Relaxed structures from a DFT study of these cases:
- imidazole adsorbed on amorphous HfO2 with 6.7 OH per nm²
- the reaction imidazole → N2C3H3* + H* (by N-H scission) on amorphous HfO2 with 6.7 OH per nm²
- the reaction OH* + imidazole → N2C3H3* + H2O on amorphous HfO2 with 6.7 OH per nm²

They can include metastable forms and reference structures, such as a clean host or a free molecule. Learned potentials proposed many of the starting structures, and made any amorphous part.

A slab (C3H16Hf28N2O62), relaxed in r2SCAN+rVV10 with the first 49 atoms held:
111
Lattice="11.0452 0 0 -0.3012 10.8186 0 0 0 32.5" pbc="T T F"
H 3.936 6.808 6
O 4.146 7.474 6.655
H 0.503 1.544 7.021
H 2.618 3.776 7.005
O 1.034 0.885 7.479
O 1.971 3.436 7.627
H 6.892 8.544 7.691
O 1.544 9.102 7.87
O 9.528 8.735 8.066
Hf 3.057 7.979 8.209
H 4.377 10.627 8.22
O 2.018 6.307 8.3
O 4.565 9.685 8.312
O 6.901 8.256 8.61
Hf -0.088 9.996 8.558
O 10.165 4.413 8.75
Hf 2.333 1.742 8.914
O 4.261 1.958 8.916
Hf 1.026 4.792 8.981
H 6.879 6.044 8.958
O 9.872 0.572 9.287
O 6.962 5.309 9.578
O 7.57 2.533 9.751
Hf 8.725 8.243 9.782
O 1.72 0.124 9.932
Hf 5.617 9.168 10.042
O 1.548 3.061 10.13
Hf 8.717 4.309 10.109
O 3.958 7.954 10.117
Hf 5.618 2.347 10.356
O 9.403 6.454 10.39
O 10.53 9.066 10.431
O 5.564 0.263 10.567
Hf 8.797 1.012 10.78
O 7.66 9.826 10.836
O 0.983 5.385 10.872
O 5.046 4.194 10.951
O 6.887 7.56 10.973
O 9.74 2.813 11.216
Hf 6.206 5.764 11.69
O 1.466 8.172 11.661
Hf 0.732 10.249 11.7
Hf -0.152 6.857 11.828
Hf 0.517 3.438 11.92
O 7.726 4.499 11.956
O 4.279 2.08 12.061
O 6.846 1.814 12.203
Hf 3.387 7.977 12.179
O 5.192 9.052 12.168
O 9.945 0.175 12.271
O 0.98 1.481 12.344
O 4.175 6.119 12.34
Hf 5.166 0.304 12.646
O 10.286 5.039 12.585
O 2.784 10.186 12.552
Hf 7.387 8.698 12.749
Hf 4.039 3.981 12.806
O 9.407 8.099 12.808
O 2.081 3.946 13.153
O 6.762 6.877 13.455
O 6.706 10.455 13.499
Hf 7.464 3.13 13.593
O 5.796 4.315 13.616
O 0.436 9.907 13.729
O 0.401 6.857 13.909
Hf 10.772 1.064 13.991
O -0.07 3.154 14.198
O 3.009 8.114 14.247
O 8.849 1.746 14.318
O 4.454 0.068 14.538
Hf 10.256 5.141 14.568
O 8.292 4.713 14.813
Hf 10.154 8.61 14.763
Hf 2.242 10.085 14.761
O 6.486 1.869 14.947
H 5.7 5.034 14.925
O 7.911 8.73 14.871
O 1.549 1.227 15.07
O 3.88 2.85 15.064
Hf 1.869 3.321 15.129
O 3.211 5.246 15.068
Hf 7.885 0.151 15.17
Hf 7.498 6.618 15.326
Hf 1.917 6.804 15.366
O 9.599 10.517 15.388
O 9.508 6.824 15.612
O 0.754 5.027 15.821
O 5.819 5.476 15.842
O 0.977 8.63 15.86
Hf 4.886 1.386 16.015
O 3.099 10.741 16.692
O 6.568 0.181 16.782
Hf 4.17 4.759 16.872
H 5.051 7.951 17.001
O 2.408 3.541 17.202
O 2.912 6.528 17.204
N 7.104 7.44 17.316
O 5.059 2.882 17.476
H 6.134 10.321 17.487
H 2.518 10.817 17.455
H 1.704 4.039 17.634
C 5.944 8.077 17.599
H 2.907 6.995 18.042
C 8 7.918 18.249
H 5.522 2.982 18.312
H 9.024 7.582 18.266
O 4.856 5.284 18.636
N 6.023 8.916 18.63
H 5.086 6.119 19.047
C 7.33 8.804 19.052
H 7.696 9.362 19.899
